Relaxed structures from a DFT study of these cases:
- Cu in place of one Rh atom in the top plane of the Rh(100) surface
- Cu in place of one Rh atom 1.8 Å below the Rh(100) surface
- Cu in place of one Rh atom 3.7 Å below the Rh(100) surface

They can include metastable forms, forms that only their symmetry keeps from distorting, and reference structures, such as a clean host or a free molecule. Many lattices were held, and may come from another functional. Learned potentials proposed many of the starting structures, and made any amorphous part.

A slab (1 Cu and 47 Rh atoms), relaxed in rev-vdW-DF2 with the first 16 atoms held:
48
Lattice="7.6136 0 0 0 7.6136 0 0 0 23" pbc="T T F"
Rh 1.903 0 5.5
Rh 5.71 0 5.5
Rh 0 1.903 5.5
Rh 3.807 1.903 5.5
Rh 1.903 3.807 5.5
Rh 5.71 3.807 5.5
Rh 0 5.71 5.5
Rh 3.807 5.71 5.5
Rh 0 0 7.403
Rh 3.807 0 7.403
Rh 1.903 1.903 7.403
Rh 5.71 1.903 7.403
Rh 0 3.807 7.403
Rh 3.807 3.807 7.403
Rh 1.903 5.71 7.403
Rh 5.71 5.71 7.403
Rh 1.903 0.004 9.299
Rh 5.71 0.002 9.293
Rh 3.809 1.903 9.293
Rh 7.612 1.904 9.293
Rh 1.903 3.803 9.299
Rh 5.71 3.805 9.293
Rh 3.811 5.71 9.299
Rh 7.61 5.71 9.299
Rh 0.001 0 11.216
Rh 3.806 -0.001 11.216
Rh 1.904 1.904 11.207
Rh 5.71 1.904 11.219
Rh 0.001 3.808 11.216
Rh 3.806 3.808 11.216
Rh 1.903 5.71 11.22
Rh 5.71 5.71 11.207
Rh 0.007 1.904 13.111
Rh 3.8 1.904 13.111
Rh 1.904 3.813 13.12
Rh 5.71 3.814 13.111
Rh 0.006 5.71 13.119
Rh 3.801 5.71 13.119
Rh 1.904 7.608 13.119
Rh 5.71 7.607 13.111
Rh 3.816 0.009 14.941
Rh 7.605 0.009 14.941
Rh 1.904 1.903 14.931
Rh 5.71 1.904 14.933
Rh 3.816 3.798 14.941
Rh 7.605 3.798 14.941
Rh 5.71 5.71 14.931
Cu 1.903 5.71 14.958

A slab (1 Cu and 47 Rh atoms), relaxed in rev-vdW-DF2 with the first 16 atoms held:
48
Lattice="7.6136 0 0 0 7.6136 0 0 0 23" pbc="T T F"
Rh 1.903 0 5.5
Rh 5.71 0 5.5
Rh 0 1.903 5.5
Rh 3.807 1.903 5.5
Rh 1.903 3.807 5.5
Rh 5.71 3.807 5.5
Rh 0 5.71 5.5
Rh 3.807 5.71 5.5
Rh 0 0 7.403
Rh 3.807 0 7.403
Rh 1.903 1.903 7.403
Rh 5.71 1.903 7.403
Rh 0 3.807 7.403
Rh 3.807 3.807 7.403
Rh 1.903 5.71 7.403
Rh 5.71 5.71 7.403
Rh 1.903 0 9.292
Rh 5.71 0 9.292
Rh 0 1.903 9.301
Rh 3.807 1.903 9.296
Rh 1.903 3.807 9.292
Rh 5.71 3.807 9.292
Rh 0 5.71 9.296
Rh 3.807 5.71 9.293
Rh 1.909 1.903 11.209
Rh 5.705 1.903 11.209
Rh 0 3.812 11.209
Rh 3.807 3.812 11.212
Rh 1.908 5.71 11.212
Rh 5.706 5.71 11.212
Rh 0 7.608 11.209
Rh 3.807 7.609 11.212
Rh 1.9 0.004 13.108
Rh 5.714 0.004 13.108
Cu 0 1.903 13.062
Rh 3.807 1.903 13.109
Rh 1.9 3.803 13.108
Rh 5.714 3.803 13.108
Rh 0 5.71 13.109
Rh 3.807 5.71 13.142
Rh 0 0.03 14.919
Rh 3.807 0.011 14.946
Rh 1.873 1.903 14.919
Rh 5.74 1.903 14.919
Rh 0 3.777 14.919
Rh 3.807 3.795 14.946
Rh 1.892 5.71 14.946
Rh 5.722 5.71 14.946

A slab (1 Cu and 47 Rh atoms), relaxed in rev-vdW-DF2 with the first 16 atoms held:
48
Lattice="7.6136 0 0 0 7.6136 0 0 0 23" pbc="T T F"
Rh 1.903 0 5.5
Rh 5.71 0 5.5
Rh 0 1.903 5.5
Rh 3.807 1.903 5.5
Rh 1.903 3.807 5.5
Rh 5.71 3.807 5.5
Rh 0 5.71 5.5
Rh 3.807 5.71 5.5
Rh 0 0 7.403
Rh 3.807 0 7.403
Rh 1.903 1.903 7.403
Rh 5.71 1.903 7.403
Rh 0 3.807 7.403
Rh 3.807 3.807 7.403
Rh 1.903 5.71 7.403
Rh 5.71 5.71 7.403
Rh 1.9 0 9.287
Rh 5.714 0 9.287
Rh 0 1.904 9.296
Rh 3.807 1.907 9.287
Rh 1.903 3.807 9.296
Rh 5.711 3.807 9.296
Rh 0 5.71 9.296
Rh 3.807 5.707 9.287
Rh 0 0 11.207
Rh 3.807 0 11.214
Rh 1.912 1.895 11.205
Rh 5.701 1.895 11.205
Cu 0 3.807 11.196
Rh 3.807 3.807 11.207
Rh 1.912 5.719 11.205
Rh 5.701 5.719 11.205
Rh 1.903 0 13.116
Rh 5.711 0 13.116
Rh 0 1.913 13.105
Rh 3.807 1.904 13.116
Rh 1.894 3.807 13.105
Rh 5.72 3.807 13.105
Rh 0 5.701 13.105
Rh 3.807 5.71 13.116
Rh 0 0 14.924
Rh 3.807 0 14.939
Rh 1.9 1.906 14.94
Rh 5.714 1.907 14.941
Rh 0 3.807 14.937
Rh 3.807 3.807 14.924
Rh 1.9 5.707 14.941
Rh 5.714 5.707 14.941
